Relaxed structures: P42/mnm MgF2(100) on Fm-3m KCl(110)

2 cells of MgF2(100) on 1 of KCl(110), with [010] along [1-10]; the film is strained by +3.1% and −3.8% in the plane and +1.1% along its normal. The learned potential PET-MAD placed the film on the substrate, for up to three pairs of terminations. DFT then relaxed up to 6 Å on each side of the interface, with the rest of the substrate held and the rest of the film rigid, and the same atoms of each slab alone.

The interface (9 Cl, 32 F, 9 K and 16 Mg atoms), relaxed in r2SCAN+rVV10:
66
Lattice="4.4126 0 0 0 6.2403 0 0 0 50.4" pbc="T T F"
Cl 0.008 3.118 6.586
K 4.409 6.239 6.639
Cl 2.205 0.002 8.724
K 2.211 3.123 8.715
K 0 0 10.957
Cl 0 3.12 10.957
Cl 2.206 0 13.164
K 2.206 3.12 13.164
K 0 0 15.37
Cl 0 3.12 15.37
Cl 2.206 0 17.576
K 2.206 3.12 17.576
K 0.041 0.003 19.756
Cl 4.37 3.123 19.805
Cl 2.317 0.005 21.931
K 2.095 3.125 22.049
K 0.244 0.008 24.102
Cl 4.178 3.128 24.256
F 1.988 1.391 25.62
F 1.987 4.863 25.621
Mg 2.693 3.127 26.287
Mg 2.697 0.007 26.73
F 3.754 1.56 27.333
F 3.753 4.695 27.334
F 1.509 3.127 27.943
F 1.466 0.007 28.136
Mg 0.54 1.597 28.871
Mg 0.54 4.657 28.871
F 4.004 0.007 29.729
F 4.037 3.127 29.739
F 1.823 1.581 30.346
F 1.823 4.674 30.346
Mg 2.738 0.007 31.217
Mg 2.738 3.127 31.217
F 3.63 1.564 32.1
F 3.63 4.684 32.1
F 1.423 0.007 32.652
F 1.423 3.127 32.652
Mg 0.531 1.569 33.535
Mg 0.531 4.689 33.535
F 4.051 0.012 34.419
F 4.051 3.132 34.419
F 1.845 1.57 34.971
F 1.845 4.69 34.971
Mg 2.738 0.007 35.855
Mg 2.738 3.127 35.855
F 3.63 1.564 36.738
F 3.63 4.684 36.738
F 1.423 0.007 37.29
F 1.423 3.127 37.29
Mg 0.531 1.569 38.173
Mg 0.531 4.689 38.173
F 4.03 0.008 39.045
F 4.03 3.128 39.045
F 1.82 1.568 39.646
F 1.82 4.688 39.646
Mg 2.738 0.007 40.511
Mg 2.738 3.128 40.511
F 3.685 1.567 41.358
F 3.685 4.687 41.358
F 1.531 0.009 42.048
F 1.531 3.129 42.048
Mg 0.467 1.567 42.88
Mg 0.467 4.687 42.88
F 4.251 0.006 43.817
F 4.251 3.126 43.817

The strained slab of P42/mnm MgF2(100) alone (32 F and 16 Mg atoms), relaxed in r2SCAN+rVV10:
48
Lattice="4.4126 0 0 0 6.2403 0 0 0 32" pbc="T T F"
F 2.042 1.567 6.893
F 2.042 4.687 6.893
Mg 2.68 0.006 7.814
Mg 2.68 3.127 7.814
F 3.745 1.567 8.647
F 3.745 4.687 8.647
F 1.486 0.007 9.336
F 1.486 3.127 9.336
Mg 0.542 1.567 10.179
Mg 0.542 4.687 10.179
F 4.037 0.007 11.048
F 4.037 3.127 11.048
F 1.83 1.567 11.651
F 1.83 4.687 11.651
Mg 2.744 0.007 12.522
Mg 2.744 3.127 12.522
F 3.636 1.564 13.405
F 3.636 4.684 13.405
F 1.43 0.007 13.957
F 1.43 3.127 13.957
Mg 0.538 1.569 14.84
Mg 0.538 4.69 14.84
F 4.058 0.012 15.724
F 4.058 3.132 15.724
F 1.852 1.57 16.276
F 1.852 4.69 16.276
Mg 2.744 0.007 17.16
Mg 2.744 3.127 17.16
F 3.636 1.564 18.043
F 3.636 4.684 18.043
F 1.43 0.007 18.595
F 1.43 3.127 18.595
Mg 0.538 1.569 19.478
Mg 0.538 4.69 19.478
F 4.037 0.008 20.351
F 4.037 3.128 20.351
F 1.826 1.568 20.951
F 1.826 4.688 20.951
Mg 2.745 0.008 21.816
Mg 2.745 3.128 21.816
F 3.692 1.567 22.663
F 3.692 4.688 22.663
F 1.538 0.009 23.353
F 1.538 3.129 23.353
Mg 0.474 1.567 24.185
Mg 0.474 4.687 24.185
F 4.258 0.006 25.123
F 4.258 3.126 25.123
